Relaxed structures: Fm-3m Li2S(110) on Pnma MoO3(100)

2 cells of Li2S(110) on 3 of MoO3(100), with [1-10] along [001]; the film is strained by −2.3% and −2.5% in the plane and +1.1% along its normal. The learned potential PET-MAD placed the film on the substrate, for up to three pairs of terminations. DFT then relaxed up to 6 Å on each side of the interface, with the rest of the substrate held and the rest of the film rigid, and the same atoms of each slab alone.

The interface (36 Li, 18 Mo, 54 O and 18 S atoms), relaxed in r2SCAN+rVV10:
126
Lattice="0 3.9015 0 -11.0606 0 0 0 0 51.2" pbc="T T F"
O -10.141 0.112 6.617
O -6.455 0.112 6.617
O -2.768 0.112 6.617
Mo -10.141 0.282 8.273
Mo -6.454 0.282 8.273
Mo -2.768 0.282 8.273
O -10.143 2.015 8.489
O -6.456 2.015 8.489
O -2.769 2.015 8.489
O -8.299 3.886 8.814
O -4.612 3.886 8.814
O -0.925 3.886 8.814
O -10.143 0.001 10.651
O -6.456 0.001 10.651
O -2.77 0.001 10.651
O -8.3 1.88 10.951
O -4.614 1.88 10.951
O -0.927 1.88 10.951
Mo -8.297 3.609 11.179
Mo -4.61 3.609 11.179
Mo -0.923 3.609 11.179
O -8.296 3.767 12.844
O -4.609 3.767 12.844
O -0.922 3.767 12.844
O -10.139 1.817 13.438
O -6.452 1.817 13.438
O -2.765 1.817 13.438
Mo -10.139 1.651 15.104
Mo -6.452 1.651 15.104
Mo -2.765 1.651 15.104
O -10.139 3.819 15.327
O -6.452 3.819 15.327
O -2.765 3.819 15.327
O -8.296 1.95 15.635
O -4.609 1.95 15.635
O -0.922 1.95 15.635
O -10.139 1.951 17.455
O -6.452 1.951 17.455
O -2.765 1.951 17.455
O -8.296 0.082 17.763
O -4.609 0.082 17.763
O -0.922 0.082 17.763
Mo -8.296 2.25 17.986
Mo -4.609 2.25 17.986
Mo -0.922 2.25 17.986
O -8.296 2.085 19.652
O -4.609 2.085 19.652
O -0.922 2.085 19.652
O -10.139 0.134 20.246
O -6.452 0.134 20.246
O -2.765 0.134 20.246
Mo -10.139 0.306 21.907
Mo -6.434 0.289 21.91
Mo -2.783 0.289 21.91
O -10.139 2.04 22.105
O -6.425 2.028 22.139
O -2.792 2.028 22.139
O -8.271 0.02 22.448
O -0.946 0.02 22.448
O -4.609 0.007 22.51
O -10.139 3.885 24.129
O -6.431 3.895 24.365
O -2.786 3.895 24.366
O -8.281 1.879 24.562
O -0.936 1.879 24.562
O -4.609 1.899 24.729
Mo -8.322 3.625 24.744
Mo -0.895 3.626 24.745
Mo -4.609 3.64 24.91
O -8.613 3.792 26.395
O -0.604 3.792 26.395
O -4.609 3.8 26.615
Li -8.592 3.825 28.343
Li -5.933 3.822 28.275
Li -3.286 3.822 28.276
Li -0.627 3.824 28.343
S -7.239 1.871 28.441
S -1.98 1.87 28.441
Li -8.708 1.871 30.341
Li -0.511 1.871 30.341
S -10.14 3.822 30.299
Li -5.991 1.87 30.424
Li -3.229 1.87 30.423
S -4.61 3.821 30.4
S -7.385 1.87 32.434
S -1.835 1.87 32.434
Li -8.784 3.821 32.384
Li -5.986 3.821 32.424
Li -3.234 3.821 32.424
Li -0.436 3.821 32.384
Li -8.744 1.87 34.447
Li -6.007 1.87 34.447
Li -3.214 1.87 34.447
Li -0.476 1.87 34.447
S -10.14 3.821 34.446
S -4.61 3.821 34.446
S -7.375 1.87 36.468
S -1.845 1.87 36.468
Li -8.772 3.821 36.469
Li -5.979 3.821 36.469
Li -3.241 3.821 36.469
Li -0.448 3.821 36.469
Li -8.744 1.87 38.492
Li -6.007 1.87 38.492
Li -3.214 1.87 38.492
Li -0.476 1.87 38.492
S -10.14 3.821 38.491
S -4.61 3.821 38.491
S -7.376 1.87 40.486
S -1.845 1.87 40.486
Li -8.77 3.821 40.502
Li -5.982 3.821 40.502
Li -3.24 3.821 40.502
Li -0.451 3.821 40.502
Li -8.731 1.87 42.511
Li -6.029 1.869 42.514
Li -3.201 1.87 42.511
Li -0.499 1.869 42.514
S -10.143 3.821 42.546
S -4.612 3.821 42.546
Li -8.639 3.822 44.443
Li -6.119 3.821 44.445
Li -3.109 3.822 44.443
Li -0.588 3.821 44.445
S -7.378 1.87 44.517
S -1.848 1.87 44.517

The strained slab of Fm-3m Li2S(110) alone (36 Li and 18 S atoms), relaxed in r2SCAN+rVV10:
54
Lattice="0 3.9015 0 -11.0606 0 0 0 0 30.24" pbc="T T F"
S -7.375 1.868 7.053
S -1.842 1.868 7.053
Li -8.646 3.819 7.119
Li -6.105 3.818 7.118
Li -3.114 3.819 7.117
Li -0.573 3.818 7.121
Li -6.019 1.867 9.05
S -10.139 3.818 9.024
S -4.608 3.818 9.021
Li -8.728 1.867 9.052
Li -3.198 1.867 9.05
Li -0.489 1.867 9.051
S -7.372 1.868 11.086
S -1.842 1.868 11.086
Li -8.769 3.819 11.073
Li -5.976 3.818 11.073
Li -3.239 3.819 11.072
Li -0.446 3.818 11.073
Li -8.74 1.868 13.097
Li -6.003 1.868 13.097
Li -3.21 1.868 13.097
Li -0.472 1.868 13.097
S -10.136 3.818 13.096
S -4.606 3.818 13.096
S -7.371 1.868 15.118
S -1.841 1.868 15.118
Li -8.768 3.819 15.119
Li -5.975 3.818 15.119
Li -3.238 3.819 15.119
Li -0.445 3.818 15.119
Li -8.74 1.868 17.142
Li -6.003 1.868 17.142
Li -3.21 1.868 17.142
Li -0.472 1.868 17.142
S -10.136 3.818 17.141
S -4.606 3.818 17.141
S -7.372 1.868 19.136
S -1.842 1.868 19.136
Li -8.766 3.818 19.152
Li -5.978 3.819 19.152
Li -3.236 3.818 19.152
Li -0.448 3.819 19.152
Li -8.727 1.867 21.161
Li -6.025 1.867 21.165
Li -3.197 1.867 21.161
Li -0.495 1.867 21.165
S -10.139 3.818 21.196
S -4.609 3.818 21.196
Li -8.635 3.82 23.093
Li -6.115 3.819 23.095
Li -3.105 3.82 23.093
Li -0.585 3.819 23.095
S -7.375 1.867 23.167
S -1.844 1.867 23.167
